Relaxed point defects in Cd2ZnSe3 (Imm2)

Each is one defect in a periodic cell, named by the atoms that it adds and removes. Nearby atoms may have rearranged, and its site needn't be the most stable one. Unless it was free, the lattice is the bulk crystal's, which may come from another functional.

One Se vacancy (Cd16Se23Zn8, charge +2), relaxed in r2SCAN+rVV10:
47
Lattice="8.358 0 -5.9759 -8.358 0 -5.9759 0 12.61 0" pbc="T T T"
Se -2.061 4.29 -10.338
Se 2.059 4.287 -10.339
Se -2.06 8.326 -10.339
Se 2.059 8.325 -10.338
Zn -2.682 6.31 -9.292
Zn 2.685 6.306 -9.295
Cd -2.142 2.026 -8.979
Cd 2.141 2.023 -8.977
Cd -2.141 10.59 -8.977
Cd 2.142 10.588 -8.978
Se -4.299 6.306 -7.561
Se 4.297 6.306 -7.56
Se -4.191 1.945 -7.375
Se 4.19 1.947 -7.374
Se -0.001 1.978 -7.449
Se 0.001 10.631 -7.448
Se -4.19 10.663 -7.374
Se 4.191 10.666 -7.375
Zn 0 0 -6.017
Cd -4.234 4.151 -6.029
Cd 4.23 4.153 -6.026
Cd -4.232 8.458 -6.027
Cd 4.232 8.46 -6.028
Zn -4.174 -0.001 -5.921
Zn 4.174 0.001 -5.92
Cd -0.002 3.759 -5.62
Cd 0 8.85 -5.619
Se -6.283 0.001 -4.661
Se -2.063 0.001 -4.658
Se 2.062 0 -4.658
Se 6.283 0.002 -4.66
Se -2.17 4.322 -4.381
Se 2.167 4.321 -4.38
Se -2.169 8.289 -4.381
Se 2.169 8.288 -4.381
Cd -2.094 2.039 -2.99
Cd 2.092 2.038 -2.99
Zn -2.023 6.305 -2.974
Zn 2.02 6.305 -2.974
Cd -2.092 10.573 -2.991
Cd 2.094 10.572 -2.99
Se -0.001 6.305 -1.647
Se -0.001 2.007 -1.402
Se 0.001 10.604 -1.403
Zn 0 0 -0.023
Cd -0.002 4.242 -0.041
Cd 0.001 8.369 -0.041

One Se vacancy (Cd16Se23Zn8, charge -2), relaxed in r2SCAN+rVV10:
47
Lattice="8.358 0 -5.9759 -8.358 0 -5.9759 0 12.61 0" pbc="T T T"
Zn 0.039 0.062 -11.872
Cd 0.014 4.205 -11.885
Se -1.966 0.276 -10.419
Se -2.167 4.29 -10.391
Se 2.111 8.264 -10.391
Se -2.133 8.357 -10.376
Se 1.993 4.036 -10.146
Zn 2.013 6.203 -9.028
Zn -2.122 6.299 -9.014
Cd 2.151 10.559 -9.015
Cd -2.039 10.651 -9.007
Cd -1.561 2.428 -8.417
Cd 1.426 1.603 -8.26
Se -0.055 6.345 -7.662
Se -4.242 6.19 -7.644
Se 4.119 6.29 -7.639
Se -4.117 2.037 -7.44
Se 4.086 1.969 -7.447
Se 0.058 10.491 -7.398
Se 4.274 10.716 -7.378
Se -4.129 10.635 -7.34
Cd -0.287 3.911 -6.472
Zn 0.352 0.119 -6.405
Cd -4.166 8.315 -6.06
Cd 4.162 8.413 -6.068
Zn -4.134 0.094 -5.957
Cd 4.092 4.176 -5.998
Zn 4.34 0.125 -5.871
Cd -0.014 8.309 -5.947
Cd -4.322 4.151 -5.844
Se -1.89 0.11 -4.833
Se -6.217 0.098 -4.584
Se 1.837 4.256 -4.598
Se 2.183 12.592 -4.633
Se -2.09 4.34 -4.427
Se 2.109 8.299 -4.366
Se -2.12 8.318 -4.35
Cd 2.116 2.115 -3.051
Zn 2.048 6.199 -3.086
Cd -2.039 10.69 -3.124
Cd -2.141 2.081 -3.049
Zn -2.121 6.278 -2.962
Cd 2.119 10.563 -2.954
Se 0.001 6.268 -1.641
Se -0.005 2.005 -1.437
Se -0.014 10.666 -1.378
Cd -0.013 8.377 -0.024

One Se vacancy (Cd16Se23Zn8, charge -3, atomic moments summing to 0.5 μB), relaxed in r2SCAN+rVV10:
47
Lattice="8.358 0 -5.9759 -8.358 0 -5.9759 0 12.61 0" pbc="T T T"
Zn 0.027 0.063 -11.858
Cd 0.007 4.193 -11.86
Se -2.029 0.195 -10.465
Se -2.138 8.317 -10.387
Se 2.113 8.286 -10.394
Se -2.126 4.187 -10.297
Se 2.043 4.086 -10.182
Zn 2.032 6.227 -9.027
Zn -2.098 6.254 -9.019
Cd -2.079 10.61 -9.002
Cd 2.11 10.589 -9.016
Cd -1.56 2.135 -8.29
Cd 1.476 1.851 -8.148
Se -0.032 6.359 -7.667
Se -4.207 6.225 -7.63
Se 4.148 6.268 -7.645
Se -4.174 2.021 -7.422
Se 4.158 1.994 -7.441
Se 0.02 10.496 -7.407
Se 4.233 10.685 -7.379
Se -4.175 10.653 -7.336
Zn 0.151 0.208 -6.569
Cd -0.083 3.858 -6.6
Cd 4.145 8.385 -6.065
Cd -4.148 8.34 -6.044
Cd -0.011 8.32 -5.956
Zn -4.208 0.106 -5.915
Zn 4.279 0.106 -5.9
Cd -4.263 4.165 -5.863
Cd 4.16 4.176 -5.945
Se -1.955 0.088 -4.82
Se 2.084 0.015 -4.719
Se 1.906 4.298 -4.552
Se -6.266 0.16 -4.521
Se -1.984 4.332 -4.514
Se -2.104 8.322 -4.331
Se 2.1 8.303 -4.348
Cd -2.106 2.106 -3.075
Cd 2.105 2.104 -3.07
Cd -2.059 10.698 -3.09
Zn -2.103 6.235 -3.004
Zn 2.068 6.207 -3.039
Cd 2.109 10.625 -3.015
Se -0.008 6.26 -1.627
Se -0.002 2.004 -1.427
Se 0 10.668 -1.38
Cd -0.015 8.38 -0.031

One interstitial Se atom (Cd16Se25Zn8, charge -2), loosely relaxed in r2SCAN+rVV10:
49
Lattice="8.358 0 -5.9759 -8.358 0 -5.9759 0 12.61 0" pbc="T T T"
Zn 0.025 12.609 -11.798
Se -2.076 4.313 -10.375
Se 2.077 4.31 -10.372
Se -2.075 8.298 -10.373
Se 2.077 8.297 -10.374
Se 0.001 0.002 -9.418
Cd -1.933 1.915 -9.192
Cd 1.932 1.912 -9.188
Cd -1.935 10.7 -9.196
Cd 1.931 10.693 -9.187
Zn -2.054 6.305 -8.94
Zn 2.054 6.305 -8.94
Se 0 6.304 -7.551
Se -3.965 2.062 -7.513
Se 3.964 2.058 -7.512
Se -4.087 6.305 -7.512
Se 4.088 6.304 -7.513
Se -3.965 10.548 -7.515
Se 3.963 10.547 -7.511
Se -0.002 2.228 -7.129
Se -0.004 10.382 -7.132
Zn -3.72 -0.001 -6.223
Zn 3.722 12.607 -6.215
Zn -0.001 0 -6.066
Cd -4.14 4.157 -5.944
Cd 4.14 4.155 -5.946
Cd -4.139 8.454 -5.943
Cd 4.142 8.45 -5.944
Cd 0 4.35 -5.733
Cd 0 8.26 -5.735
Se 5.699 0.003 -5.017
Se -5.691 12.606 -5.012
Se -1.939 -0.001 -4.578
Se 1.935 12.609 -4.577
Se -2.148 4.313 -4.22
Se 2.149 4.315 -4.222
Se -2.147 8.295 -4.22
Se 2.148 8.294 -4.222
Cd -2.142 2.004 -2.891
Cd 2.141 2.006 -2.894
Zn -2.197 6.304 -2.852
Zn 2.198 6.304 -2.852
Cd -2.143 10.605 -2.891
Cd 2.14 10.602 -2.893
Se 0.001 6.302 -1.666
Se 0.001 1.966 -1.334
Se 0 10.642 -1.333
Cd 0.002 4.251 -0.03
Cd 0 8.354 -0.031

One interstitial Se atom (Cd16Se25Zn8, charge -1, atomic moments summing to 0.7 μB), loosely relaxed in r2SCAN+rVV10:
49
Lattice="8.358 0 -5.9759 -8.358 0 -5.9759 0 12.61 0" pbc="T T T"
Se -2.059 4.346 -10.399
Se -2.056 8.265 -10.398
Se 2.062 4.306 -10.287
Se 2.065 8.299 -10.289
Se -0.528 0.006 -9.981
Cd 1.949 1.948 -9.056
Cd 1.958 10.654 -9.053
Cd -2.022 2.116 -9.026
Cd -2.016 10.5 -9.031
Zn -2.066 6.305 -8.927
Zn 2.065 6.303 -8.896
Se -0.002 6.304 -7.555
Se 4.176 6.304 -7.593
Se 4.117 2.02 -7.469
Se -4.113 6.304 -7.537
Se 4.122 10.588 -7.465
Se -4.092 2.119 -7.309
Se 0.009 2.125 -7.254
Se -4.087 10.49 -7.312
Se 0.013 10.485 -7.257
Zn 3.898 0.001 -6.173
Zn -3.878 -0.001 -6.139
Zn -0.113 -0.001 -6.072
Zn -7.925 12.608 -6.141
Cd -8.304 4.218 -5.996
Cd 4.189 4.195 -6.002
Cd -8.302 8.388 -5.997
Cd 4.19 8.412 -6
Cd -4.174 8.35 -5.852
Cd -4.176 4.26 -5.849
Cd 0.057 4.291 -5.838
Cd 0.057 8.319 -5.84
Se -5.823 12.605 -4.767
Se 1.839 -0.001 -4.706
Se -2.022 12.608 -4.6
Se -2.062 4.326 -4.286
Se 2.183 4.32 -4.311
Se -2.061 8.282 -4.287
Se 2.183 8.289 -4.31
Se 4.962 0.002 -4.092
Cd -2.062 2.043 -2.967
Cd 2.242 1.997 -3.034
Cd -2.061 10.564 -2.967
Cd 2.245 10.612 -3.034
Zn -2.069 6.304 -2.894
Zn 2.189 6.304 -2.91
Se 0.061 6.303 -1.634
Se 0.097 2.013 -1.455
Se 0.099 10.594 -1.455

One interstitial Zn atom (Cd16Se24Zn9, charge +2), relaxed in r2SCAN+rVV10:
49
Lattice="8.358 0 -5.9759 -8.358 0 -5.9759 0 12.61 0" pbc="T T T"
Zn -0.029 0.038 -11.929
Cd -0.01 4.19 -11.939
Se -2.099 4.296 -10.359
Se 2.08 4.303 -10.356
Se -2.042 8.297 -10.287
Se 2.099 8.319 -10.297
Cd -2.132 2.05 -8.971
Cd 2.027 2.083 -8.964
Cd -2.144 10.578 -8.966
Zn 1.958 6.224 -8.938
Zn -2.119 6.261 -8.948
Zn 4.147 8.47 -8.891
Cd 1.916 10.694 -8.943
Se -4.204 6.25 -7.643
Se -0.066 6.271 -7.582
Se 4.154 6.318 -7.596
Se -4.204 1.988 -7.369
Se -0.044 1.988 -7.379
Se 4.153 1.975 -7.414
Se 4.154 10.491 -7.407
Se -4.204 10.637 -7.349
Se -0.095 10.629 -7.313
Cd -4.207 8.348 -6.129
Zn -4.208 0.022 -5.957
Zn -0.026 0.039 -5.953
Cd -4.197 4.208 -5.981
Cd -0.034 4.187 -5.966
Cd 0.041 8.366 -6.043
Zn 4.153 0.09 -5.916
Cd 4.153 4.107 -5.898
Cd 4.152 8.314 -5.747
Se 2.072 12.597 -4.659
Se 6.233 12.598 -4.657
Se -6.298 0.042 -4.647
Se -2.118 0.053 -4.649
Se -2.121 4.306 -4.378
Se 2.049 4.295 -4.38
Se -2.154 8.318 -4.319
Se 1.988 8.295 -4.312
Cd 2.081 2.048 -2.996
Cd -2.076 2.089 -2.982
Zn 2.069 6.262 -2.971
Cd 2.095 10.575 -2.992
Cd -1.974 10.698 -2.981
Zn -2.013 6.222 -2.95
Se 0.017 6.275 -1.602
Se -0.003 1.99 -1.4
Se 0.038 10.634 -1.348
Cd -0.104 8.377 -0.076

Cd in place of one Se atom (Cd17Se23Zn8, charge +4), relaxed in r2SCAN+rVV10:
48
Lattice="8.358 0 -5.9759 -8.358 0 -5.9759 0 12.61 0" pbc="T T T"
Se -2.162 4.307 -10.35
Se 2.153 4.316 -10.343
Se -2.027 8.351 -10.33
Se 2.034 8.356 -10.335
Zn -2.774 6.396 -9.308
Zn 2.774 6.405 -9.303
Cd -2.297 1.877 -8.968
Cd 2.294 1.883 -8.971
Cd -0.007 4.195 -8.909
Cd -2.146 10.577 -8.941
Cd 2.148 10.578 -8.939
Se -4.332 6.408 -7.54
Se 4.335 6.412 -7.541
Se -0.002 2.042 -7.423
Se -4.206 10.701 -7.387
Se 0.001 10.692 -7.445
Se 4.208 10.699 -7.385
Se -4.24 1.955 -7.295
Se 4.234 1.958 -7.295
Cd -3.995 4.236 -6.187
Cd 3.986 4.241 -6.194
Cd -4.241 8.552 -5.978
Cd 4.248 8.553 -5.972
Zn -0.001 12.489 -5.861
Zn -4.17 12.58 -5.889
Zn 4.168 12.581 -5.891
Cd 0.002 8.868 -5.651
Cd -0.005 3.73 -5.412
Se -6.288 12.569 -4.664
Se 6.286 12.567 -4.665
Se -2.076 0.03 -4.632
Se 2.074 0.027 -4.632
Se -2.158 8.318 -4.402
Se 2.162 8.316 -4.401
Se -2.212 4.334 -4.298
Se 2.205 4.335 -4.303
Cd 2.089 2.029 -2.955
Zn -2.006 6.375 -2.981
Zn 2.01 6.374 -2.98
Cd -2.078 10.569 -2.989
Cd 2.077 10.567 -2.987
Cd -2.091 2.028 -2.95
Se 0.002 6.376 -1.656
Se 0.001 1.996 -1.38
Se -0.001 10.636 -1.409
Cd -0.002 4.273 -0.191
Cd 0.001 8.427 -0.05
Zn 0 12.601 -0.008

Cd in place of one Se atom (Cd17Se23Zn8, charge -2), relaxed in r2SCAN+rVV10:
48
Lattice="8.358 0 -5.9759 -8.358 0 -5.9759 0 12.61 0" pbc="T T T"
Cd -0.005 4.255 -11.901
Cd 0 8.37 -11.916
Se -2.151 8.38 -10.382
Se -2.085 4.498 -10.266
Se 2.069 4.502 -10.256
Cd -2.045 2.195 -8.979
Cd 2.032 2.191 -8.981
Cd -2.053 10.638 -9.016
Cd 2.053 10.634 -9.012
Zn -2.122 6.743 -8.475
Zn 2.145 6.804 -8.468
Cd 0.035 5.262 -8.124
Se -4.387 6.357 -7.608
Se 4.4 6.358 -7.606
Se -0.007 1.664 -7.369
Se -0.002 10.466 -7.39
Se -4.179 10.612 -7.429
Se 4.178 10.601 -7.421
Se -4.136 2.016 -7.344
Se 4.122 2.009 -7.346
Cd 0.003 7.806 -7.076
Cd -4.235 4.294 -5.969
Cd 4.218 4.288 -5.973
Cd -4.06 8.398 -5.951
Zn -4.159 12.586 -5.999
Zn 4.151 12.579 -5.998
Cd -0.015 3.913 -5.881
Cd 4.083 8.39 -5.931
Zn -0.006 12.366 -5.918
Se -6.263 0.092 -4.673
Se 6.254 0.095 -4.674
Se -1.829 8.233 -4.605
Se 1.842 8.231 -4.602
Se -2.107 12.514 -4.592
Se 2.096 12.516 -4.593
Se -6.189 8.393 -4.428
Se -2.14 4.246 -4.336
Se 2.122 4.249 -4.341
Zn -1.991 6.367 -3.075
Zn 2 6.366 -3.071
Cd -2.081 10.327 -3.054
Cd 2.076 10.33 -3.056
Cd -2.144 1.997 -2.971
Cd 2.134 2.003 -2.974
Se 0.004 6.307 -1.632
Se -0.004 2.023 -1.406
Se -0.002 10.601 -1.409
Zn -0.004 0.008 -0.027

Cd in place of one Se atom (Cd17Se23Zn8, charge -4), relaxed in r2SCAN+rVV10:
48
Lattice="8.358 0 -5.9759 -8.358 0 -5.9759 0 12.61 0" pbc="T T T"
Cd -0.006 4.238 -11.901
Se 2.057 8.32 -10.31
Se -2.086 8.382 -10.27
Cd -1.24 2.177 -9.044
Zn -1.991 6.307 -8.925
Zn 1.987 6.262 -8.934
Cd 1.944 10.594 -8.91
Cd -1.96 10.688 -8.879
Cd 1.564 2.108 -8.844
Se -4.132 6.334 -7.596
Se 4.114 6.318 -7.6
Se 0 6.073 -7.508
Se -4.151 2.005 -7.386
Se 4.085 2.05 -7.402
Se -4.154 10.597 -7.336
Se 4.079 10.561 -7.305
Se 0.018 11.01 -7.167
Zn 1.062 0.856 -6.556
Cd 0.219 3.444 -6.573
Cd -1.481 1.193 -6.441
Cd -0.038 8.472 -6.351
Zn -4.42 0.028 -5.965
Zn 4.227 0.052 -6
Cd -4.05 4.215 -5.952
Cd 8.326 8.382 -5.957
Zn 8.273 12.586 -6.021
Cd 4.017 4.217 -5.927
Cd 4.135 8.332 -5.875
Cd -4.157 8.369 -5.907
Se 6.248 0.023 -4.686
Se -6.426 12.589 -4.664
Se 2.283 0.016 -4.494
Se -6.19 4.331 -4.434
Se -1.908 4.354 -4.446
Se 1.923 4.383 -4.368
Se 6.173 4.393 -4.442
Se -2.011 8.238 -4.399
Se 1.96 8.259 -4.403
Se -2.573 12.566 -4.32
Cd -2.181 2.221 -2.954
Cd 2.119 2.18 -2.975
Zn -2.154 6.238 -2.975
Cd 2.147 10.474 -3.023
Zn 2.112 6.3 -2.932
Cd -2.188 10.387 -2.937
Se -0.028 6.318 -1.61
Se -0.007 10.579 -1.458
Se -0.028 2.012 -1.415

Cd in place of one Se atom (Cd17Se23Zn8, charge +3, atomic moments summing to 0.5 μB), relaxed in r2SCAN+rVV10:
48
Lattice="8.358 0 -5.9759 -8.358 0 -5.9759 0 12.61 0" pbc="T T T"
Se -2.067 4.27 -10.318
Se 2.065 4.272 -10.319
Se -2.042 8.315 -10.329
Se 2.042 8.316 -10.329
Zn -2.709 6.338 -9.262
Zn 2.708 6.339 -9.263
Cd -2.197 1.914 -8.96
Cd 2.196 1.917 -8.961
Cd -2.141 10.564 -8.954
Cd 2.14 10.565 -8.954
Cd -0.002 4.756 -8.526
Se -4.328 6.339 -7.541
Se 4.326 6.341 -7.542
Se -4.231 1.962 -7.353
Se -0.001 2.023 -7.439
Se 4.229 1.964 -7.353
Se -4.199 10.671 -7.377
Se -0.001 10.677 -7.435
Se 4.199 10.673 -7.378
Cd -4.119 4.188 -6.075
Cd 4.116 4.191 -6.075
Cd -4.236 8.492 -5.995
Cd 4.237 8.494 -5.995
Zn 0 12.605 -5.95
Zn -4.17 12.605 -5.923
Zn 4.169 12.606 -5.923
Cd -0.001 4.023 -5.689
Cd 0 8.843 -5.648
Se -2.072 0.01 -4.656
Se 2.071 0.008 -4.655
Se -6.277 12.569 -4.666
Se 6.277 12.568 -4.667
Se -2.16 8.301 -4.39
Se 2.161 8.3 -4.39
Se -2.167 4.322 -4.347
Se 2.164 4.322 -4.346
Cd -2.066 2.032 -2.998
Cd 2.064 2.031 -2.999
Zn -2.016 6.333 -2.986
Zn 2.014 6.333 -2.986
Cd -2.088 10.572 -2.994
Cd 2.088 10.57 -2.992
Se -0.001 6.331 -1.652
Se -0.001 1.983 -1.391
Se 0 10.614 -1.407
Cd -0.002 4.237 -0.132
Cd 0.001 8.392 -0.049
Zn 0 12.594 -0.006

Cd in place of one Se atom (Cd17Se23Zn8, charge -1, atomic moments summing to 0.5 μB), loosely relaxed in r2SCAN+rVV10:
48
Lattice="8.358 0 -5.9759 -8.358 0 -5.9759 0 12.61 0" pbc="T T T"
Cd 0.001 4.263 -11.925
Cd 0.003 8.376 -11.943
Se -2.127 8.428 -10.371
Se -2.088 4.477 -10.271
Se 2.054 4.513 -10.229
Cd -2.05 10.679 -8.951
Cd -2.055 2.165 -8.935
Cd 2.047 2.17 -8.943
Cd 2.058 10.677 -8.949
Zn -2.187 6.629 -8.735
Zn 2.16 6.737 -8.694
Cd 0.009 5.177 -8.158
Se -4.327 6.37 -7.592
Se 4.323 6.389 -7.602
Se -4.206 10.626 -7.421
Se 4.216 10.613 -7.418
Se -0.002 1.663 -7.346
Se -4.157 2.033 -7.32
Se 4.144 2.021 -7.325
Se 0.002 10.426 -7.349
Cd 0.053 7.761 -7.049
Cd -4.205 4.302 -5.951
Cd 4.173 4.303 -5.981
Zn -4.172 12.595 -5.98
Zn 4.167 12.586 -5.981
Cd -0.032 3.917 -5.853
Cd -4.052 8.431 -5.94
Cd 4.083 8.427 -5.916
Zn -0.001 12.353 -5.911
Se -6.267 0.098 -4.651
Se 6.263 0.097 -4.653
Se -1.813 8.205 -4.631
Se 1.846 8.219 -4.605
Se -2.108 12.52 -4.599
Se 2.105 12.522 -4.598
Se -6.201 8.457 -4.435
Se -2.147 4.248 -4.302
Se 2.113 4.259 -4.326
Zn -2.026 6.372 -3.065
Zn 2.025 6.369 -3.062
Cd -2.06 10.333 -3.088
Cd 2.06 10.346 -3.071
Cd -2.128 1.981 -2.958
Cd 2.128 1.996 -2.973
Se -0.001 6.314 -1.638
Se 0.003 2.023 -1.387
Se -0.006 10.605 -1.414
Zn -0.001 0.004 -0.01

Cd in place of one Se atom (Cd17Se23Zn8, charge -3, atomic moments summing to 0.5 μB), relaxed in r2SCAN+rVV10:
48
Lattice="8.358 0 -5.9759 -8.358 0 -5.9759 0 12.61 0" pbc="T T T"
Cd 0.019 4.239 -11.933
Cd -0.017 8.387 -11.935
Se 1.9 0.051 -10.589
Se 2.152 4.301 -10.383
Se 2.081 8.34 -10.326
Se -2.095 8.406 -10.298
Zn 2.005 6.286 -8.961
Cd -1.35 2.323 -8.874
Zn -2.013 6.352 -8.945
Cd 2.012 10.611 -8.913
Cd -1.991 10.688 -8.894
Cd 1.667 2.128 -8.721
Se -4.174 6.29 -7.652
Se -0.005 6.155 -7.555
Se 4.139 6.313 -7.632
Se -4.131 1.995 -7.42
Se 4.159 2.065 -7.355
Se -4.175 10.625 -7.337
Se 4.127 10.61 -7.267
Se 0.016 10.802 -7.196
Zn 1.009 0.635 -6.653
Cd 0.131 3.483 -6.665
Cd -1.471 1.109 -6.299
Cd -0.011 8.383 -6.182
Zn -4.469 0.049 -5.957
Zn 8.265 0.014 -5.995
Cd -4.092 4.201 -5.966
Cd -4.187 8.346 -5.988
Zn 4.294 0.093 -5.921
Cd 4.054 4.247 -5.927
Cd 4.149 8.34 -5.927
Se 6.308 0.152 -4.556
Se 2.263 0.005 -4.547
Se -1.912 4.334 -4.505
Se 1.875 4.318 -4.48
Se 6.213 4.422 -4.453
Se -2.065 8.233 -4.416
Se 2.013 8.261 -4.385
Se -2.675 12.56 -4.255
Cd -2.149 2.235 -2.963
Cd 2.132 2.154 -3.019
Zn -2.126 6.217 -3.011
Zn 2.066 6.238 -3.01
Cd 2.124 10.501 -3.016
Cd -2.165 10.371 -2.93
Se -0.021 6.321 -1.634
Se 0.001 2.015 -1.435
Se -0.011 10.609 -1.43

Zn in place of one Se atom (Cd16Se23Zn9, charge +2), loosely relaxed in r2SCAN+rVV10:
48
Lattice="8.358 0 -5.9759 -8.358 0 -5.9759 0 12.61 0" pbc="T T T"
Zn -0.001 12.581 -11.943
Se -2.031 4.249 -10.299
Se 2.031 4.252 -10.299
Se -2.049 8.276 -10.304
Se 2.047 8.277 -10.302
Zn -2.595 6.282 -9.153
Zn 2.594 6.284 -9.151
Cd -2.141 10.553 -8.958
Cd 2.137 10.555 -8.956
Cd -2.111 1.941 -8.898
Cd 2.113 1.942 -8.9
Zn -0.001 5.271 -8.553
Se -4.33 6.276 -7.538
Se 4.329 6.279 -7.537
Se -4.246 1.963 -7.389
Se 4.247 1.966 -7.388
Se -4.197 10.632 -7.355
Se -0.002 10.65 -7.43
Se 4.195 10.635 -7.356
Se 0.001 2.012 -7.346
Cd -0.001 4.36 -6.071
Zn 0 0.01 -5.966
Cd -4.178 4.144 -5.988
Cd 4.177 4.148 -5.986
Cd -4.239 8.424 -5.993
Cd 4.235 8.429 -5.994
Zn -4.186 0.003 -5.942
Zn 4.186 0.006 -5.943
Cd -0.001 8.815 -5.651
Se -2.085 12.602 -4.657
Se 2.085 12.6 -4.657
Se -6.277 12.582 -4.643
Se 6.276 12.582 -4.643
Se -2.071 4.327 -4.446
Se 2.069 4.326 -4.446
Se -2.159 8.287 -4.376
Se 2.157 8.286 -4.376
Cd -2.042 2.071 -3.055
Cd 2.042 2.069 -3.055
Zn -2.027 6.278 -3.01
Zn 2.027 6.277 -3.011
Cd -2.097 10.571 -2.984
Cd 2.095 10.569 -2.984
Se 0 6.309 -1.66
Se 0 1.963 -1.402
Se -0.001 10.588 -1.393
Cd 0 4.216 -0.113
Cd 0 8.357 -0.029

Zn in place of one Se atom (Cd16Se23Zn9, charge +4), relaxed in r2SCAN+rVV10:
48
Lattice="8.358 0 -5.9759 -8.358 0 -5.9759 0 12.61 0" pbc="T T T"
Zn 0 0 -11.95
Se -2.063 4.304 -10.272
Se 2.06 4.307 -10.271
Se -2.032 8.333 -10.319
Se 2.033 8.336 -10.321
Zn -2.697 6.385 -9.22
Zn 2.694 6.388 -9.218
Zn -0.002 3.852 -9.148
Cd -2.337 1.867 -8.941
Cd 2.336 1.869 -8.943
Cd -2.156 10.565 -8.942
Cd 2.155 10.565 -8.941
Se 0 2.127 -7.476
Se -4.338 6.392 -7.526
Se 4.338 6.395 -7.527
Se -0.001 10.695 -7.457
Se -4.217 10.695 -7.388
Se 4.216 10.696 -7.388
Se -4.281 1.962 -7.284
Se 4.278 1.964 -7.284
Cd -4.049 4.229 -6.145
Cd 4.045 4.233 -6.146
Cd -4.247 8.544 -5.973
Cd 4.25 8.547 -5.972
Zn -0.001 12.511 -5.901
Zn -4.179 12.576 -5.894
Zn 4.178 12.578 -5.895
Cd 0 8.879 -5.654
Cd -0.002 3.826 -5.484
Se -2.069 0.049 -4.658
Se 2.067 0.046 -4.658
Se -6.287 12.57 -4.651
Se 6.286 12.569 -4.652
Se -2.158 8.335 -4.399
Se 2.158 8.333 -4.401
Se -2.21 4.349 -4.312
Se 2.207 4.348 -4.312
Cd -2.068 2.045 -2.972
Cd 2.066 2.043 -2.974
Zn -2.016 6.387 -2.985
Zn 2.018 6.387 -2.986
Cd -2.069 10.595 -2.997
Cd 2.068 10.591 -2.998
Se 0.001 6.407 -1.667
Se 0 2.006 -1.372
Se -0.001 10.647 -1.403
Cd 0 4.303 -0.219
Cd 0 8.44 -0.033

Zn in place of one Se atom (Cd16Se23Zn9, charge -2), relaxed in r2SCAN+rVV10:
48
Lattice="8.358 0 -5.9759 -8.358 0 -5.9759 0 12.61 0" pbc="T T T"
Cd -0.006 4.27 -11.878
Cd 0.001 8.343 -11.891
Se -2.137 8.32 -10.333
Se 2.151 8.332 -10.349
Se -2.081 4.495 -10.249
Se 2.056 4.503 -10.232
Cd -2.061 2.188 -9.003
Cd 2.051 2.186 -9.002
Cd -2.078 10.609 -9.031
Cd 2.08 10.611 -9.029
Zn -2.096 6.593 -8.458
Zn 2.108 6.631 -8.46
Zn 0.015 5.532 -7.914
Se -4.389 6.343 -7.608
Se 4.395 6.347 -7.609
Se -0.005 1.671 -7.421
Se 4.134 2.02 -7.355
Se 0 10.536 -7.419
Se -4.19 10.596 -7.424
Se 4.191 10.588 -7.42
Se -4.14 2.03 -7.349
Cd 0.01 7.922 -7.011
Cd -0.011 3.937 -6.042
Zn -4.157 12.591 -6.021
Zn 4.154 12.584 -6.021
Cd -4.256 4.294 -5.932
Cd 4.231 4.287 -5.947
Cd -4.105 8.38 -5.936
Cd 4.123 8.374 -5.923
Zn -0.001 12.415 -5.909
Se -6.251 0.077 -4.682
Se 6.248 0.076 -4.683
Se -1.847 8.235 -4.616
Se 1.859 8.235 -4.611
Se -2.103 12.533 -4.599
Se 2.1 12.535 -4.599
Se -2.097 4.246 -4.385
Se 2.083 4.247 -4.389
Zn -1.995 6.347 -3.095
Zn 1.998 6.345 -3.093
Cd -2.068 10.342 -3.066
Cd 2.067 10.345 -3.066
Cd -2.126 2.031 -2.978
Cd 2.126 2.035 -2.979
Se 0.001 6.303 -1.643
Se -0.001 2.033 -1.391
Se -0.001 10.578 -1.398
Zn -0.002 0.002 -0.032

Zn in place of one Se atom (Cd16Se23Zn9, charge -4), relaxed in r2SCAN+rVV10:
48
Lattice="8.358 0 -5.9759 -8.358 0 -5.9759 0 12.61 0" pbc="T T T"
Cd -0.009 4.266 -11.878
Cd -0.001 8.384 -11.941
Cd -1.971 2.226 -9.021
Cd 1.959 2.214 -9.027
Cd -1.987 10.563 -8.941
Cd 1.995 10.566 -8.936
Zn -1.857 6.485 -8.802
Zn 1.873 6.585 -8.757
Zn 0.03 5.201 -8.175
Se -4.146 6.359 -7.66
Se 4.17 6.372 -7.654
Se -4.079 1.926 -7.399
Se 4.066 1.912 -7.406
Se -4.136 10.617 -7.368
Se 4.144 10.606 -7.361
Se -0.003 2.12 -7.274
Se 0 10.322 -7.263
Cd 0.014 7.439 -6.799
Zn -0.007 12.527 -6.238
Cd -4.073 4.24 -6.09
Cd 4.015 4.234 -6.12
Cd -4 8.344 -5.949
Cd 4.026 8.342 -5.923
Zn -4.142 12.589 -5.929
Zn 4.144 12.58 -5.926
Cd -0.025 4.799 -5.691
Se -6.282 0.035 -4.626
Se 6.28 0.037 -4.62
Se -2.054 12.551 -4.627
Se 2.049 12.55 -4.631
Se -6.149 4.382 -4.507
Se 6.105 4.358 -4.548
Se -1.871 8.275 -4.451
Se -6.183 8.408 -4.479
Se 6.203 8.386 -4.453
Se 1.888 8.278 -4.439
Se -2.193 4.252 -4.195
Se 2.163 4.254 -4.206
Cd 2.133 1.978 -2.957
Cd -2.137 10.422 -3.026
Cd 2.133 10.431 -3.018
Cd -2.134 1.975 -2.948
Zn -2.108 6.38 -2.944
Zn 2.128 6.376 -2.945
Se 0.008 6.309 -1.623
Se 0.001 1.998 -1.382
Se -0.004 10.63 -1.421
Zn -0.003 12.602 -0.003
